Relaxed point defects in Al2Zn3AgLiMgO8 (P1)

Each is one defect in a periodic cell, named by the atoms that it adds and removes. Nearby atoms may have rearranged, and its site needn't be the most stable one. Unless it was free, the lattice is the bulk crystal's, which may come from another functional.

One interstitial Zn atom (Ag4Al8Li4Mg4O32Zn13, charge +2), relaxed in r2SCAN:
65
Lattice="-6.5498 5.4248 -5.1928 -6.582 -5.4248 5.1991 6.5498 5.485 5.1987" pbc="T T T"
O -5.7 4.482 -3.459
Mg -4.066 3.663 -2.688
Zn -7.307 3.703 -2.609
O -9.006 1.269 -0.864
O -2.423 1.369 -0.934
O -2.367 6.706 -0.912
O -4.454 3.577 -0.787
O -7.141 3.647 -0.655
O -5.73 0.713 -0.588
Zn -10.699 1.787 -0.059
Zn -7.313 1.795 -0.094
Zn -4.137 1.752 -0.109
Zn -0.736 1.8 -0.055
Al -5.746 4.514 -0.044
Zn -4.094 7.173 -0.041
Zn -0.836 7.458 0.079
Ag -2.687 4.257 0.25
O -5.685 4.45 1.73
O -5.708 -0.953 1.762
O 0.867 4.5 1.751
O -10.505 1.828 1.918
O -7.464 1.771 1.947
O -3.988 1.776 1.937
O -0.983 1.811 1.909
O -3.895 7.219 1.928
O -0.934 7.264 1.99
O -2.456 -0.713 2.302
O -8.923 -0.687 2.405
O -2.414 4.725 2.359
Zn -7.325 -1.929 2.477
Mg -4.059 -1.828 2.539
Zn -5.701 0.932 2.477
Li 0.817 0.905 2.516
Al -9.046 1.09 2.512
Zn -7.336 3.752 2.531
Li 0.833 6.371 2.541
Al -2.442 1.031 2.554
Mg -4.099 3.693 2.626
Zn -0.739 3.672 2.581
Mg 2.452 3.679 2.594
Al -2.423 6.481 2.596
Li -7.693 -0.072 4.009
O -2.496 1.371 4.273
O -4.4 -1.804 4.457
O -7.129 -1.735 4.499
O -5.86 0.746 4.517
O -4.419 3.649 4.535
O -0.535 3.626 4.537
O 2.181 3.607 4.527
O -7.114 3.735 4.482
O -5.738 -4.65 4.556
O 0.846 0.753 4.558
Zn -0.764 1.756 5.105
Al -5.704 -0.934 5.194
Ag -2.513 -0.795 5.24
Zn -4.164 1.816 5.18
Al 0.829 4.518 5.155
Al -5.751 4.602 5.171
Ag 4.064 4.685 5.217
Ag -2.465 4.564 5.267
O -0.953 1.74 7.089
O -3.943 1.822 7.119
O -2.486 -0.705 7.53
Li 0.843 0.899 7.698
Al -2.464 1.048 7.743

One interstitial Al atom (Ag4Al9Li4Mg4O32Zn12, charge +3), loosely relaxed in r2SCAN:
65
Lattice="-6.5498 5.4248 -5.1928 -6.582 -5.4248 5.1991 6.5498 5.485 5.1987" pbc="T T T"
O -5.775 4.345 -3.439
Mg -4.108 3.55 -2.66
Zn -7.327 3.569 -2.534
O -2.446 7.09 -0.985
O -9.03 1.195 -0.862
O -2.458 1.261 -0.87
O -4.355 3.615 -0.722
O -5.66 0.669 -0.572
O -7.073 3.52 -0.575
Zn -7.313 1.614 -0.073
Zn -10.735 1.612 -0.032
Zn -4.192 1.845 0.032
Zn -0.734 1.826 0.018
Al -5.706 4.483 -0.047
Ag -2.44 4.572 0.02
Zn -4.238 7.078 0.083
Zn -0.663 7.074 0.076
Ag -2.531 -0.237 0.551
O -5.648 4.487 1.732
O 0.686 4.523 1.727
O -5.657 -1.104 1.756
O -10.544 1.687 1.94
O -7.519 1.679 1.916
O -0.989 1.743 2.01
O -3.92 1.764 2.018
O -3.934 7.216 1.979
O -0.987 7.202 1.97
Zn -7.153 3.522 2.286
Mg 2.229 3.564 2.28
O -2.488 4.69 2.286
O -9.034 -0.782 2.378
Zn -7.355 -1.867 2.496
Li -5.713 0.793 2.517
Li 0.776 0.798 2.531
Al -9.036 0.962 2.516
O -2.484 -0.776 2.554
Mg -4.105 3.64 2.627
Zn -0.844 3.646 2.602
Li 0.815 6.302 2.599
Al -2.464 6.423 2.6
Mg -4.137 -1.879 2.745
Al -2.458 1.048 2.762
Al 4.101 3.475 4.114
O -7.134 -1.826 4.456
O -5.748 0.72 4.536
O -2.471 1.304 4.476
O -7.305 3.619 4.515
O -4.517 3.591 4.537
O -0.427 3.579 4.527
O 2.345 3.611 4.459
O -5.83 -4.752 4.611
O 0.806 0.719 4.556
O -4.404 -1.877 4.714
Al -5.814 -0.93 5.161
Zn -4.201 1.774 5.234
Zn -0.744 1.775 5.233
Ag -2.456 4.42 5.228
Al -5.862 4.494 5.196
Al 0.915 4.484 5.189
Ag -2.424 -0.916 5.26
O -3.965 1.682 7.184
O -0.994 1.668 7.181
O -2.503 -0.945 7.789
Al -2.485 0.939 7.81
Li 0.766 0.873 7.791

O in place of one Li atom (Ag4Al8Li3Mg4O33Zn12, charge -1), loosely relaxed in r2SCAN:
64
Lattice="-6.5498 5.4248 -5.1928 -6.582 -5.4248 5.1991 6.5498 5.485 5.1987" pbc="T T T"
O -5.677 4.164 -3.504
Mg -4.082 3.591 -2.576
Zn -7.31 3.655 -2.608
O -2.428 1.213 -0.843
O -8.978 1.31 -0.829
O -2.406 6.698 -0.825
O -5.716 0.68 -0.573
O -4.349 3.546 -0.638
O -7.048 3.578 -0.647
O -5.699 6.155 -0.314
Zn -0.65 1.627 -0.159
Zn -7.289 1.746 0.027
Zn -4.108 1.703 0.036
Al -5.694 4.454 0.04
Zn -4.105 7.196 0.009
Zn -0.726 7.196 0.042
Zn -10.698 1.677 0.079
Ag -2.408 4.507 0.113
O -5.72 -1.033 1.829
O -0.767 1.135 1.805
O -5.678 4.324 1.806
O 0.868 4.483 1.828
O -10.302 1.831 1.95
O -1.577 2.447 1.907
O -4.047 1.591 2.005
O -7.436 1.678 2.005
O -0.952 7.19 2.001
O -3.936 7.25 1.997
O -9.002 -0.782 2.385
O -2.515 -0.84 2.419
O -2.533 4.782 2.408
Zn -7.346 -1.85 2.594
Li -5.744 0.809 2.615
Al -2.471 0.935 2.586
Al -8.951 0.975 2.635
Mg -4.051 3.516 2.577
Zn -7.335 3.593 2.568
Mg 2.464 3.602 2.62
Li 0.871 6.372 2.577
Al -2.468 6.516 2.638
Mg -4.153 -1.848 2.686
Zn -0.753 3.97 2.763
O -2.423 1.244 4.327
O -4.372 3.503 4.49
O -7.102 3.584 4.511
O 2.152 3.612 4.548
O -5.637 6.084 4.536
O -7.079 -1.904 4.556
O -4.412 -1.888 4.614
O -5.741 0.687 4.665
O -0.569 3.655 4.663
Zn -4.113 1.706 5.22
Zn -0.754 1.755 5.183
Al -5.705 4.424 5.163
Al -5.758 -0.98 5.252
Ag -2.45 -0.937 5.276
Al 0.836 4.515 5.264
Ag 4.124 4.487 5.321
Ag -2.577 4.616 5.29
O -0.961 1.744 7.199
O -3.906 1.76 7.187
O -2.457 -0.761 7.57
Li 0.879 0.809 7.66
Al -2.444 0.984 7.82

O in place of one Li atom (Ag4Al8Li3Mg4O33Zn12, charge -3), loosely relaxed in r2SCAN:
64
Lattice="-6.5498 5.4248 -5.1928 -6.582 -5.4248 5.1991 6.5498 5.485 5.1987" pbc="T T T"
O -5.473 3.936 -3.598
Zn -7.206 4.091 -2.678
Mg -3.975 3.475 -2.558
O -2.412 1.155 -0.855
O -8.987 1.462 -0.764
O -2.389 6.722 -0.833
O -6.981 3.665 -0.698
O -5.739 0.692 -0.592
O -4.273 3.518 -0.63
O -5.619 6.16 -0.315
Zn -7.248 1.842 -0.014
Al -5.606 4.454 0.036
Zn -4.071 7.256 0.049
Zn -10.751 1.686 0.103
Zn -4.066 1.657 0.079
Zn -0.72 7.256 0.102
Zn -0.767 1.633 0.245
Ag -2.362 4.616 0.178
O -2.057 2.639 1.736
O -5.83 -1.07 1.793
O -5.595 4.303 1.794
O -0.745 0.58 1.881
O 0.802 4.452 1.862
O -4.183 1.422 2.013
O -7.45 1.684 1.975
O -10.323 1.825 1.978
O -3.969 7.333 2.025
O -0.946 7.313 2.023
O -8.976 -0.787 2.365
O -2.664 -0.856 2.497
Al -2.421 0.974 2.487
Mg -3.854 3.427 2.459
Zn -7.261 3.582 2.548
O -2.56 4.986 2.509
Zn -7.376 -1.945 2.642
Li -5.816 0.771 2.618
Al -8.951 0.974 2.625
Mg 2.451 3.615 2.614
Li -5.623 6.199 2.562
Li 0.791 6.41 2.572
Mg -4.271 -1.796 2.733
Zn -0.911 3.842 2.663
Al -2.454 6.696 2.693
O -2.401 1.29 4.273
O -4.327 3.493 4.369
O -7.071 3.597 4.484
O 2.158 3.654 4.548
O -7.089 -1.964 4.585
O -0.574 3.619 4.587
O -5.652 6.098 4.576
O -4.444 -1.864 4.677
O -5.779 0.68 4.702
Zn -0.726 1.717 5.135
Al -5.638 4.408 5.12
Ag -2.437 -0.89 5.189
Zn -4.099 1.721 5.17
Al 0.788 4.518 5.224
Ag -2.566 4.674 5.218
Al -5.811 -0.986 5.292
Ag 4.159 4.435 5.421
O -3.84 1.666 7.152
O -0.929 1.681 7.163
O -2.421 -0.829 7.527
Al -2.389 0.907 7.822

O in place of one Li atom (Ag4Al8Li3Mg4O33Zn12, charge -2, atomic moments summing to 0.9 μB), loosely relaxed in r2SCAN:
64
Lattice="-6.5498 5.4248 -5.1928 -6.582 -5.4248 5.1991 6.5498 5.485 5.1987" pbc="T T T"
O -5.577 4.022 -3.435
Zn -7.306 3.73 -2.608
Mg -3.986 3.536 -2.545
O -2.422 1.322 -0.951
O -8.986 1.311 -0.803
O -2.405 6.671 -0.808
O -12.256 0.681 -0.586
O -5.687 0.722 -0.562
O -7.047 3.595 -0.604
O -4.326 3.586 -0.623
O -5.694 6.175 -0.364
Zn -4.052 1.727 0.013
Zn -7.288 1.762 0.025
Al -5.682 4.478 0.04
Zn -4.097 7.177 0.019
Zn -0.716 7.205 0.05
Zn -10.716 1.641 0.115
Zn -0.744 1.712 0.105
Ag -2.383 4.487 0.175
O -1.159 -0.01 1.16
O -5.682 -1.019 1.828
O -5.664 4.357 1.806
O 0.858 4.562 1.853
O -3.899 1.634 1.957
O -7.406 1.676 2.012
O -10.274 1.838 1.977
O -1.16 2.241 1.962
O -0.978 7.226 2.007
O -3.947 7.259 2.014
O -8.956 -0.776 2.366
O -2.546 4.793 2.431
Al -2.269 0.936 2.471
Zn -7.321 -1.859 2.6
Li -5.659 0.835 2.599
Al -8.92 0.972 2.647
Mg -4.055 3.527 2.616
Zn -7.31 3.6 2.566
Mg 2.467 3.636 2.552
Li 0.868 6.423 2.564
Zn -0.784 3.894 2.739
Al -2.469 6.526 2.662
Mg -4.202 -1.873 2.783
O -2.588 -0.848 2.868
O -2.4 1.411 4.253
O -7.081 -1.851 4.548
O -7.201 3.573 4.499
O -4.546 3.608 4.491
O 2.148 3.616 4.512
O -5.722 0.713 4.647
O -4.444 -1.91 4.723
O -0.574 3.737 4.683
Zn -0.731 1.817 5.136
Ag -2.486 -0.787 5.162
Zn -4.112 1.818 5.162
Al -5.775 -0.937 5.283
Al -5.924 4.524 5.298
Ag -2.672 4.545 5.264
Ag 3.914 4.457 5.326
Al 0.845 4.558 5.261
O -3.863 1.745 7.116
O -0.907 1.761 7.142
O -2.431 -0.746 7.444
Li 0.855 0.815 7.756
Al -2.394 1.002 7.753

O in place of one Ag atom (Ag3Al8Li4Mg4O33Zn12, charge -1), loosely relaxed in r2SCAN:
64
Lattice="-6.5498 5.4248 -5.1928 -6.582 -5.4248 5.1991 6.5498 5.485 5.1987" pbc="T T T"
O -5.729 4.43 -3.378
Zn -7.373 3.635 -2.522
Mg -4.127 3.623 -2.55
O -2.493 1.313 -0.945
O -9.033 1.197 -0.846
O -2.448 6.728 -0.849
O -5.77 0.692 -0.571
O -7.169 3.62 -0.594
O -4.427 3.589 -0.628
Zn -4.162 1.732 -0.019
Zn -0.805 1.721 -0.041
Zn -10.698 1.78 -0.007
Zn -7.373 1.792 -0.016
Al -5.791 4.48 0.026
Zn -4.152 7.229 -0.013
Ag -2.461 4.514 0.06
Zn -0.763 7.155 0.052
O -5.715 -1.062 1.751
O -5.698 4.429 1.805
O 0.786 4.434 1.763
O -0.988 1.724 1.944
O -7.502 1.677 1.98
O -3.955 1.731 1.957
O -10.478 1.753 1.972
O -3.924 7.205 1.97
O -0.974 7.203 2.015
O -2.48 -0.771 2.298
O -2.471 4.673 2.349
O -9.041 -0.774 2.384
Li -5.735 0.79 2.545
Mg 2.473 3.666 2.468
Zn -7.355 -1.844 2.573
Mg -4.099 -1.832 2.639
Li 0.813 0.868 2.565
Al -9.015 0.978 2.619
Al -2.471 0.966 2.607
Mg -4.09 3.597 2.621
Zn -0.796 3.605 2.584
Li 0.786 6.319 2.574
Al -2.46 6.422 2.616
Zn -7.162 3.48 2.654
O -2.499 1.324 4.307
O 2.141 3.617 4.442
O -7.118 -1.853 4.527
O -4.403 -1.852 4.534
O -4.425 3.601 4.546
O -0.553 3.573 4.537
O -5.765 -4.738 4.635
O -5.766 0.714 4.611
O 0.814 0.728 4.638
O -7.093 3.568 4.619
Al -5.742 -0.965 5.186
Zn -4.151 1.725 5.212
Zn -0.831 1.701 5.173
Al -5.753 4.507 5.249
Al 0.803 4.49 5.171
Ag 4.077 4.581 5.249
Ag -2.47 4.493 5.291
O -2.846 -0.467 6.578
O -0.995 1.752 7.153
O -4.028 1.851 7.191
Al -2.527 1.005 7.697
Li 0.791 0.878 7.77
O -2.279 -0.877 7.962

O in place of one Ag atom (Ag3Al8Li4Mg4O33Zn12, charge -3), loosely relaxed in r2SCAN:
64
Lattice="-6.5498 5.4248 -5.1928 -6.582 -5.4248 5.1991 6.5498 5.485 5.1987" pbc="T T T"
O -5.769 4.423 -3.357
Mg -4.141 3.565 -2.605
Zn -7.388 3.634 -2.486
O -2.456 1.324 -1.059
O -9.031 1.178 -0.815
O -2.455 6.672 -0.799
O -4.443 3.611 -0.688
O -12.255 0.638 -0.582
O -7.143 3.534 -0.567
Zn -4.18 1.692 -0.264
Zn -0.755 1.718 -0.249
Zn -10.702 1.737 0.04
Zn -7.358 1.723 0.04
Zn -4.187 7.139 0.046
Zn -0.729 7.15 0.04
Al -5.794 4.435 0.072
Ag -2.51 4.42 0.11
O -4.052 1.631 1.689
O -0.896 1.645 1.727
O -5.706 -1.023 1.806
O -5.651 4.322 1.849
O 0.797 4.359 1.822
O -10.511 1.7 2.024
O -7.532 1.678 2.022
O -3.92 7.217 2.017
O -0.989 7.206 2.018
O 2.469 7.185 2.109
O -2.48 -0.725 2.338
Al -2.481 1.047 2.33
O -9.057 -0.788 2.388
O -2.474 4.686 2.365
Li -5.741 0.82 2.522
Zn -7.351 -1.85 2.599
Li 0.774 0.823 2.565
Zn -7.349 3.624 2.614
Mg 2.445 3.591 2.632
Li 0.788 6.269 2.566
Al -2.46 6.419 2.642
Mg -4.095 -1.812 2.677
Al -9.027 0.956 2.665
Zn -0.877 3.466 2.653
Mg -3.978 3.394 2.761
O -2.545 2.118 3.678
O -4.408 -1.897 4.577
O -7.115 -1.778 4.56
O -5.719 0.702 4.642
O -0.502 3.503 4.604
O 2.153 3.543 4.584
O -7.11 3.553 4.611
O 0.725 6.096 4.587
O 0.768 0.684 4.666
O -4.438 3.568 4.688
Al -5.714 -0.968 5.244
Zn -3.963 1.629 5.191
Zn -1.009 1.623 5.16
Al 0.812 4.451 5.233
Ag 4.09 4.686 5.195
Ag -2.432 4.445 5.29
Al -5.786 4.479 5.268
O -2.472 0.522 5.734
O -0.824 1.777 7.313
Al -2.468 0.888 7.508
Li 0.836 0.826 7.777
O -2.474 -0.886 7.893

O in place of one Ag atom (Ag3Al8Li4Mg4O33Zn12, charge -2, atomic moments summing to 0.9 μB), loosely relaxed in r2SCAN:
64
Lattice="-6.5498 5.4248 -5.1928 -6.582 -5.4248 5.1991 6.5498 5.485 5.1987" pbc="T T T"
O -5.776 4.43 -3.374
Mg -4.143 3.611 -2.603
Zn -7.386 3.613 -2.51
O -2.465 1.307 -1.018
O -9.032 1.169 -0.829
O -2.459 6.693 -0.818
O -4.437 3.605 -0.684
O -5.793 0.634 -0.602
O -12.289 0.658 -0.58
O -7.15 3.545 -0.585
Zn -4.173 1.719 -0.179
Zn -0.774 1.73 -0.172
Zn -10.7 1.736 0.021
Zn -7.363 1.729 0.018
Zn -4.19 7.144 0.026
Zn -0.738 7.15 0.031
Al -5.794 4.435 0.054
Ag -2.503 4.463 0.101
O -5.696 -1.024 1.787
O -3.997 1.686 1.782
O -0.937 1.705 1.809
O -5.674 4.352 1.832
O 0.832 4.397 1.798
O -10.507 1.711 2.006
O -7.529 1.685 2.006
O -3.92 7.189 1.998
O -0.987 7.18 2.007
O 2.505 7.237 2.064
O -2.474 -0.754 2.299
O -9.048 -0.78 2.384
Al -2.471 1.004 2.41
O -2.464 4.638 2.382
Li -5.727 0.82 2.52
Zn -7.34 -1.816 2.597
Li 0.765 0.833 2.561
Al -9.025 0.963 2.647
Zn -0.801 3.535 2.631
Zn -7.324 3.597 2.596
Mg 2.45 3.593 2.595
Li 0.797 6.294 2.571
Al -2.46 6.39 2.631
Mg -4.088 -1.833 2.654
Mg -4.031 3.451 2.748
O -2.548 1.846 3.926
O 2.151 3.552 4.544
O -4.397 -1.892 4.557
O -7.118 -1.796 4.557
O -5.722 0.701 4.635
O -0.512 3.51 4.575
O -7.112 3.557 4.586
O 0.753 0.688 4.663
O -4.437 3.57 4.663
Ag 4.083 4.633 5.141
Al -5.713 -0.974 5.218
Zn -4.028 1.608 5.241
Zn -0.981 1.596 5.187
Al -5.785 4.486 5.25
Al 0.808 4.456 5.212
Ag -2.432 4.447 5.289
O -2.489 0.325 5.827
O -0.886 1.813 7.243
Al -2.48 0.955 7.575
O -2.455 -0.846 7.814
Li 0.822 0.852 7.768

O in place of one Mg atom (Ag4Al8Li4Mg3O33Zn12, charge -2), loosely relaxed in r2SCAN:
64
Lattice="-6.5498 5.4248 -5.1928 -6.582 -5.4248 5.1991 6.5498 5.485 5.1987" pbc="T T T"
O -5.782 4.363 -3.411
Zn -7.4 3.59 -2.583
Mg -4.147 3.602 -2.607
O -2.44 1.452 -0.875
O -2.474 6.702 -0.873
O -9.026 1.218 -0.817
O -4.445 3.56 -0.683
O -7.14 3.568 -0.616
O -5.714 0.677 -0.55
Zn -7.335 1.711 0
Zn -4.137 1.736 0.023
Zn -10.749 1.79 0.017
Zn -0.742 1.759 0.019
Al -5.769 4.454 0.019
Zn -4.147 7.134 0.019
Zn -0.795 7.137 0.035
Ag -2.547 4.539 0.123
O 0.678 4.56 1.656
O -5.66 4.377 1.785
O -5.951 -0.864 1.89
O -10.621 1.489 1.89
O -7.59 1.711 1.966
O -3.938 1.747 1.996
O -0.971 1.702 1.988
O -1.042 7.204 1.987
O -3.994 7.033 2.05
Mg -4.224 -1.877 2.307
O -9.099 -0.78 2.372
O -2.512 -0.779 2.38
O -2.424 4.63 2.419
Li -5.821 0.868 2.603
Li 0.826 0.878 2.551
Al -9.116 0.989 2.582
Al -2.46 0.967 2.626
Zn -7.231 3.511 2.616
Zn -0.671 3.612 2.56
Li 0.984 6.141 2.579
Zn -7.453 -1.811 2.657
Mg -4.069 3.612 2.65
Al -2.477 6.383 2.654
O 3.434 4.725 2.948
O -4.576 -1.918 4.307
O -2.461 1.302 4.353
O -7.075 3.542 4.542
O -0.422 3.568 4.52
O -5.805 -4.766 4.6
O -7.213 -1.816 4.586
O 0.787 0.699 4.643
O -5.761 0.753 4.564
O -4.385 3.625 4.576
Ag -2.74 -1.066 5.105
Al -5.799 -0.94 5.139
Zn -4.171 1.747 5.196
Zn -0.786 1.77 5.239
Al -5.765 4.495 5.222
Ag 4.202 4.703 5.215
Ag -2.367 4.495 5.29
Al 0.804 4.524 5.33
O 2.257 3.598 5.402
O -1.997 -0.626 7.129
O -3.951 1.822 7.14
O -0.997 1.819 7.196
Li 0.79 0.85 7.791
Al -2.511 1.02 7.822

O in place of one Mg atom (Ag4Al8Li4Mg3O33Zn12, charge -4), loosely relaxed in r2SCAN:
64
Lattice="-6.5498 5.4248 -5.1928 -6.582 -5.4248 5.1991 6.5498 5.485 5.1987" pbc="T T T"
O -5.745 4.286 -3.398
Zn -7.403 3.533 -2.63
Mg -4.133 3.475 -2.486
O -2.538 1.717 -1.077
O -2.519 6.662 -0.85
O -9.073 1.104 -0.792
O -7.227 3.418 -0.718
O -5.735 0.625 -0.565
O -4.66 3.609 -0.593
O -0.644 3.663 -0.509
Zn -0.872 1.731 -0.09
Zn -7.374 1.65 0.021
Zn -10.789 1.707 0.015
Zn -4.181 1.771 -0.042
Zn -4.207 7.063 0.044
Zn -0.83 7.115 0.02
Ag -2.705 4.448 0.098
Al -6.118 4.51 0.149
O 0.753 4.493 1.73
O -5.944 -0.798 1.914
O -10.669 1.51 1.902
O -3.983 1.709 1.922
O -0.983 1.679 1.903
O -5.704 4.297 1.886
O -7.671 1.766 1.981
O -1.111 7.146 1.966
O -4.02 6.99 2.094
Mg -4.25 -1.904 2.311
O -2.525 -0.776 2.315
O -9.158 -0.77 2.406
O -2.432 4.57 2.404
Li 0.812 0.804 2.563
Al -9.172 1.004 2.601
Li -5.862 0.955 2.604
Al -2.484 0.981 2.552
Zn -0.677 3.562 2.571
Zn -7.548 3.727 2.608
Li 1.199 6.022 2.641
Mg -4.099 3.55 2.655
Al -2.505 6.315 2.67
Zn -7.46 -1.694 2.755
O -2.506 1.522 4.194
O -4.584 -1.949 4.33
O -0.427 3.534 4.535
O -5.858 -4.79 4.633
O -5.773 0.722 4.588
O 0.773 0.684 4.589
O -7.076 3.478 4.592
O -4.383 3.64 4.582
Ag -2.883 -1.091 5.216
Al -5.779 -0.948 5.208
Zn -4.166 1.735 5.159
Al -5.788 4.449 5.231
Zn -0.843 1.691 5.277
Ag -2.358 4.385 5.349
Ag 4.138 4.797 5.256
O 2.213 3.532 5.449
Al 0.788 4.491 5.355
O -1.334 -0.112 6.161
O -3.864 1.722 7.07
O -0.825 1.996 7.309
Al -2.293 0.945 7.651
Li 0.758 0.799 7.804
O -2.549 -0.668 8.295

O in place of one Mg atom (Ag4Al8Li4Mg3O33Zn12, charge -1, atomic moments summing to 0.9 μB), loosely relaxed in r2SCAN:
64
Lattice="-6.5498 5.4248 -5.1928 -6.582 -5.4248 5.1991 6.5498 5.485 5.1987" pbc="T T T"
O -5.777 4.372 -3.415
Zn -7.38 3.58 -2.604
Mg -4.147 3.616 -2.616
O -2.462 6.723 -0.872
O -9.02 1.241 -0.819
O -2.409 1.344 -0.839
O -4.42 3.56 -0.683
O -7.12 3.565 -0.629
O -5.705 0.677 -0.544
Zn -7.331 1.698 0.001
Zn -4.131 1.749 0.022
Zn -10.736 1.808 0.031
Zn -0.711 1.782 0.034
Al -5.75 4.454 0.012
Zn -4.14 7.092 0.031
Zn -0.783 7.159 0.031
Ag -2.517 4.554 0.123
O 0.697 4.571 1.673
O -5.681 4.381 1.782
O -5.939 -0.879 1.9
O -10.604 1.5 1.899
O -7.576 1.71 1.968
O -0.963 1.715 1.992
O -3.935 1.75 1.988
O -1.037 7.206 1.98
O -3.993 7.042 2.053
O -2.492 -0.776 2.225
Mg -4.231 -1.883 2.339
O -9.084 -0.787 2.373
O -2.428 4.638 2.417
Zn -7.45 -1.827 2.645
Li -5.812 0.864 2.608
Li 0.842 0.897 2.552
Al -9.105 0.984 2.585
Al -2.454 0.973 2.596
Zn -7.204 3.489 2.624
Mg -4.072 3.617 2.64
Zn -0.667 3.628 2.565
Li 0.942 6.173 2.585
Al -2.472 6.391 2.655
O 3.354 4.661 3.036
O -2.469 1.241 4.342
O -4.519 -1.866 4.351
O -0.451 3.572 4.533
O -5.789 -4.743 4.6
O -7.185 -1.818 4.572
O 0.791 0.697 4.639
O -5.76 0.77 4.573
O -7.135 3.615 4.564
O -4.415 3.613 4.562
Ag -2.611 -1.05 5.056
Ag 4.032 4.614 5.121
Al -5.788 -0.923 5.153
Zn -4.169 1.757 5.199
Zn -0.787 1.764 5.213
Al -5.767 4.519 5.22
Ag -2.406 4.52 5.282
Al 0.77 4.529 5.338
O 2.217 3.573 5.392
O -2.121 -0.674 7.247
O -3.949 1.811 7.158
O -1 1.786 7.179
Li 0.792 0.852 7.795
Al -2.505 1.044 7.827

O in place of one Mg atom (Ag4Al8Li4Mg3O33Zn12, charge -3, atomic moments summing to 0.9 μB), loosely relaxed in r2SCAN:
64
Lattice="-6.5498 5.4248 -5.1928 -6.582 -5.4248 5.1991 6.5498 5.485 5.1987" pbc="T T T"
O -5.774 4.318 -3.405
Mg -4.155 3.532 -2.568
Zn -7.42 3.553 -2.618
O -2.458 1.394 -0.924
O -2.51 6.695 -0.852
O -9.066 1.137 -0.803
O -7.204 3.463 -0.698
O -4.574 3.573 -0.657
O -5.739 0.631 -0.569
Zn -0.768 1.779 -0.053
Zn -10.773 1.729 0.022
Zn -7.371 1.671 0.01
Zn -4.165 1.758 -0.041
Zn -4.2 7.063 0.045
Zn -0.816 7.153 0.015
Al -5.98 4.458 0.096
Ag -2.681 4.495 0.12
O 0.72 4.511 1.729
O -5.683 4.286 1.847
O -5.934 -0.796 1.908
O -10.672 1.518 1.906
O -3.969 1.716 1.919
O -0.969 1.688 1.92
O -7.658 1.769 1.973
O -1.104 7.172 1.96
O -4.02 7.014 2.076
O -2.521 -0.774 2.22
Mg -4.252 -1.889 2.315
O -9.154 -0.751 2.397
O -2.442 4.586 2.419
Al -2.474 0.976 2.542
Zn -7.507 3.707 2.548
Li 0.804 0.832 2.572
Al -9.168 1.023 2.598
Li -5.842 0.956 2.604
Zn -0.684 3.569 2.597
Li 1.12 6.062 2.637
Zn -7.462 -1.672 2.725
Mg -4.091 3.543 2.674
Al -2.503 6.339 2.66
O -2.503 1.452 4.21
O -4.598 -1.932 4.329
O -5.823 -4.785 4.613
O -5.772 0.746 4.601
O 0.766 0.674 4.625
O -0.446 3.51 4.564
O -7.129 3.555 4.579
O -4.411 3.598 4.602
O -7.248 -1.749 4.665
Ag 4.049 4.675 5.124
Ag -2.895 -1.096 5.227
Al -5.801 -0.932 5.206
Zn -4.141 1.707 5.21
Al -5.791 4.467 5.228
Zn -0.859 1.666 5.319
Ag -2.382 4.417 5.324
O 2.208 3.549 5.414
Al 0.764 4.499 5.35
O -1.446 -0.092 6.287
O -3.851 1.73 7.148
O -0.858 1.996 7.357
Al -2.302 0.9 7.689
Li 0.772 0.825 7.801
O -2.634 -0.801 8.241

O in place of one Zn atom (Ag4Al8Li4Mg4O33Zn11, charge +2), loosely relaxed in r2SCAN:
64
Lattice="-6.5498 5.4248 -5.1928 -6.582 -5.4248 5.1991 6.5498 5.485 5.1987" pbc="T T T"
O -5.692 4.468 -3.386
Zn -7.292 3.58 -2.644
Mg -4.143 3.6 -2.581
O -8.976 1.535 -0.922
O -2.43 1.266 -0.833
O -7.044 3.772 -0.699
O -2.533 6.343 -0.673
O -4.433 3.624 -0.6
O -12.239 0.727 -0.538
O -7.965 0.811 -0.226
Zn -0.765 7.216 -0.223
Ag -2.448 4.1 -0.136
Zn -0.735 1.713 0.034
Zn -4.196 1.71 0.058
Al -5.737 4.584 0.091
Zn -4.138 7.205 0.072
Zn -10.807 1.805 0.17
O -5.756 -0.971 1.76
O 0.82 4.431 1.813
O -5.717 4.501 1.847
O -0.941 7.238 1.838
O -0.965 1.749 2.003
O -3.895 1.784 2.011
O -3.936 7.257 2.046
O -10.448 1.788 2.058
O -9.069 -0.767 2.21
O -2.484 -0.795 2.356
O -2.477 4.732 2.406
Al -2.403 6.49 2.439
Zn -7.358 -1.783 2.53
O -7.494 1.774 2.54
Mg -4.188 -1.784 2.593
Li -5.779 0.907 2.566
Al -2.444 0.967 2.637
Mg -4.134 3.641 2.622
Zn -7.375 3.685 2.563
Zn -0.8 3.653 2.6
Mg 2.46 3.687 2.617
Li 0.811 6.35 2.572
Li 0.8 0.868 2.665
Al -9.013 0.956 2.718
O -2.446 1.101 4.415
O -7.038 -1.825 4.539
O 1.017 6.119 4.482
O -4.399 -1.799 4.608
O -5.691 0.757 4.649
O -4.332 3.621 4.628
O -0.636 3.638 4.586
O 2.128 3.576 4.553
O -7.121 3.72 4.585
O 0.823 0.814 4.688
Ag -2.398 -1.271 4.956
Ag -2.604 4.701 5.111
Zn -0.798 1.778 5.238
Al 0.78 4.547 5.185
Ag 4.035 4.515 5.228
Al -5.753 -0.87 5.264
Zn -4.111 1.721 5.256
Al -5.74 4.542 5.258
O -3.933 1.821 7.199
O -0.967 1.806 7.208
O -2.485 -0.701 7.384
Li 0.804 0.92 7.798
Al -2.462 1.032 7.792
